Relaxed surfaces of Pd3B (C2/m)

Miller indices refer to the conventional cell with roughly a = 5.1 Å, b = 8.8 Å, c = 5.1 Å, beta = 109.4°. A slab's termination, or an adsorbate's site, needn't be the most stable one. Unless it was free, the lattice is the bulk crystal's, which may come from another functional.

A (001) slab (4 B and 12 Pd atoms), relaxed in RPBE:
16
Lattice="5.2509 0 0 -2.6255 4.5182 0 0 0 21.379" pbc="T T F"
Pd 4.361 0 7.148
Pd 1.752 1.5 7.154
Pd -0.873 3.018 7.154
B 0.002 1.501 8.32
B 2.628 3.017 8.32
Pd 0.882 0 9.538
Pd 3.506 1.506 9.522
Pd 0.881 3.013 9.522
Pd 2.654 0 11.841
Pd 0.03 1.506 11.857
Pd 2.655 3.013 11.857
B 3.534 1.501 13.059
B 0.909 3.017 13.059
Pd 4.426 0 14.231
Pd 1.784 1.5 14.225
Pd -0.842 3.018 14.225

A (001) slab with H added as an adsorbate (12 B, 1 H and 36 Pd atoms), relaxed in RPBE with the first 24 atoms held:
49
Lattice="0 9.0363 0 -7.8764 4.5182 0 0 0 21.379" pbc="T T F"
Pd -0.873 3.018 5.904
Pd -3.515 4.518 5.898
Pd -6.124 6.019 5.904
Pd -0.873 6.019 5.904
Pd -3.499 7.536 5.904
Pd -6.141 9.036 5.898
Pd -0.89 9.036 5.898
Pd -3.499 10.537 5.904
Pd -6.124 12.054 5.904
B -2.623 3.017 7.07
B -7.874 6.019 7.07
B -2.623 6.019 7.07
B -5.249 7.535 7.07
B -5.249 10.537 7.07
B -7.874 12.054 7.07
Pd -1.745 1.506 8.272
Pd -4.37 3.013 8.272
Pd -6.995 4.518 8.288
Pd -1.744 4.518 8.288
Pd -4.37 6.024 8.272
Pd -6.996 7.531 8.272
Pd -1.745 7.531 8.272
Pd -4.369 9.036 8.288
Pd -6.996 10.542 8.272
Pd -2.599 3.009 10.626
Pd -5.204 4.518 10.591
Pd -7.857 6.044 10.61
Pd -2.599 6.028 10.626
Pd -5.232 7.512 10.635
Pd -7.842 9.036 10.609
Pd -2.573 9.036 10.621
Pd -5.232 10.561 10.635
Pd -7.857 12.028 10.61
B -1.714 1.505 11.842
B -4.342 3.024 11.841
B -4.342 6.012 11.841
B -6.971 7.536 11.843
B -1.714 7.531 11.842
B -6.971 10.537 11.843
Pd -0.848 3.025 12.998
Pd -3.456 4.518 13.013
Pd -6.101 6.009 13.027
Pd -0.848 6.012 12.998
Pd -3.471 7.539 13.001
Pd -6.075 9.036 13.012
Pd -0.813 9.036 13.034
Pd -3.471 10.534 13.001
Pd -6.101 12.064 13.027
H -6.943 4.518 13.825

A (001) slab with H added as an adsorbate (12 B, 1 H and 36 Pd atoms), relaxed in RPBE with the first 24 atoms held:
49
Lattice="0 9.0363 0 -7.8764 4.5182 0 0 0 21.379" pbc="T T F"
Pd -0.873 3.018 5.904
Pd -3.515 4.518 5.898
Pd -6.124 6.019 5.904
Pd -0.873 6.019 5.904
Pd -3.499 7.536 5.904
Pd -6.141 9.036 5.898
Pd -0.89 9.036 5.898
Pd -3.499 10.537 5.904
Pd -6.124 12.054 5.904
B -2.623 3.017 7.07
B -7.874 6.019 7.07
B -2.623 6.019 7.07
B -5.249 7.535 7.07
B -5.249 10.537 7.07
B -7.874 12.054 7.07
Pd -1.745 1.506 8.272
Pd -4.37 3.013 8.272
Pd -6.995 4.518 8.288
Pd -1.744 4.518 8.288
Pd -4.37 6.024 8.272
Pd -6.996 7.531 8.272
Pd -1.745 7.531 8.272
Pd -4.369 9.036 8.288
Pd -6.996 10.542 8.272
Pd -2.605 3.029 10.635
Pd -5.207 4.518 10.555
Pd -7.85 6.024 10.632
Pd -2.605 6.008 10.635
Pd -5.255 7.522 10.633
Pd -7.847 9.036 10.621
Pd -2.601 9.036 10.598
Pd -5.255 10.55 10.633
Pd -7.85 12.048 10.632
B -1.726 1.497 11.826
B -4.353 3.021 11.811
B -4.353 6.016 11.811
B -1.726 7.54 11.826
B -6.987 7.537 11.865
B -6.987 10.536 11.865
Pd -0.88 3.03 12.994
Pd -6.079 5.98 13.01
Pd -0.88 6.006 12.994
Pd -3.477 7.543 12.979
Pd -6.104 9.036 13.035
Pd -0.845 9.036 13.005
Pd -3.477 10.53 12.979
Pd -6.079 12.093 13.01
Pd -3.592 4.518 13.103
H -5.246 4.518 14.009

A (001) slab with S added as an adsorbate (12 B, 36 Pd and 1 S atoms), relaxed in RPBE with the first 24 atoms held:
49
Lattice="0 9.0363 0 -7.8764 4.5182 0 0 0 21.379" pbc="T T F"
Pd -0.873 3.018 5.904
Pd -3.515 4.518 5.898
Pd -6.124 6.019 5.904
Pd -0.873 6.019 5.904
Pd -3.499 7.536 5.904
Pd -6.141 9.036 5.898
Pd -0.89 9.036 5.898
Pd -3.499 10.537 5.904
Pd -6.124 12.054 5.904
B -2.623 3.017 7.07
B -7.874 6.019 7.07
B -2.623 6.019 7.07
B -5.249 7.535 7.07
B -5.249 10.537 7.07
B -7.874 12.054 7.07
Pd -1.745 1.506 8.272
Pd -4.37 3.013 8.272
Pd -6.995 4.518 8.288
Pd -1.744 4.518 8.288
Pd -4.37 6.024 8.272
Pd -6.996 7.531 8.272
Pd -1.745 7.531 8.272
Pd -4.369 9.036 8.288
Pd -6.996 10.542 8.272
Pd -0.003 1.512 10.632
Pd -2.619 3.012 10.632
Pd -5.222 4.518 10.61
Pd -0.012 4.518 10.615
Pd -2.619 6.024 10.632
Pd -5.25 7.545 10.618
Pd -0.003 7.525 10.632
Pd -2.627 9.036 10.6
Pd -5.25 10.528 10.618
B -1.736 1.473 11.827
B -4.398 2.999 11.817
B -4.398 6.037 11.817
B -6.989 7.522 11.822
B -1.736 7.564 11.827
B -6.989 10.55 11.822
Pd -0.864 2.988 13.027
Pd -3.536 4.518 13.023
Pd -6.125 6.024 13.015
Pd -0.864 6.048 13.027
Pd -3.496 7.532 12.978
Pd -6.132 9.036 12.993
Pd -0.854 9.036 13.037
Pd -3.496 10.541 12.978
Pd -6.125 12.049 13.015
S -1.767 4.518 14.614

A (001) slab with S added as an adsorbate (12 B, 36 Pd and 1 S atoms), relaxed in RPBE with the first 24 atoms held:
49
Lattice="0 9.0363 0 -7.8764 4.5182 0 0 0 21.379" pbc="T T F"
Pd -0.873 3.018 5.904
Pd -3.515 4.518 5.898
Pd -6.124 6.019 5.904
Pd -0.873 6.019 5.904
Pd -3.499 7.536 5.904
Pd -6.141 9.036 5.898
Pd -0.89 9.036 5.898
Pd -3.499 10.537 5.904
Pd -6.124 12.054 5.904
B -2.623 3.017 7.07
B -7.874 6.019 7.07
B -2.623 6.019 7.07
B -5.249 7.535 7.07
B -5.249 10.537 7.07
B -7.874 12.054 7.07
Pd -1.745 1.506 8.272
Pd -4.37 3.013 8.272
Pd -6.995 4.518 8.288
Pd -1.744 4.518 8.288
Pd -4.37 6.024 8.272
Pd -6.996 7.531 8.272
Pd -1.745 7.531 8.272
Pd -4.369 9.036 8.288
Pd -6.996 10.542 8.272
Pd -2.618 3.024 10.598
Pd -5.222 4.544 10.618
Pd -2.598 6.024 10.634
Pd -7.829 6.061 10.6
Pd -5.199 7.535 10.625
Pd -7.855 9.05 10.614
Pd -2.584 9.034 10.585
Pd -5.204 10.546 10.643
Pd -7.843 12.078 10.64
B -1.712 1.516 11.712
B -4.365 3.042 11.84
B -1.714 7.527 11.835
B -6.933 7.578 11.827
B -6.966 10.551 11.832
B -4.337 6.032 11.868
Pd -0.836 3.036 12.989
Pd -3.444 4.522 13.008
Pd -6.103 6.048 12.997
Pd -0.832 6.032 13.005
Pd -3.456 7.563 12.996
Pd -6.05 9.067 13.004
Pd -0.841 9.071 13.017
Pd -3.431 10.571 13.016
Pd -6.11 12.075 12.998
S -1.686 1.557 14.68
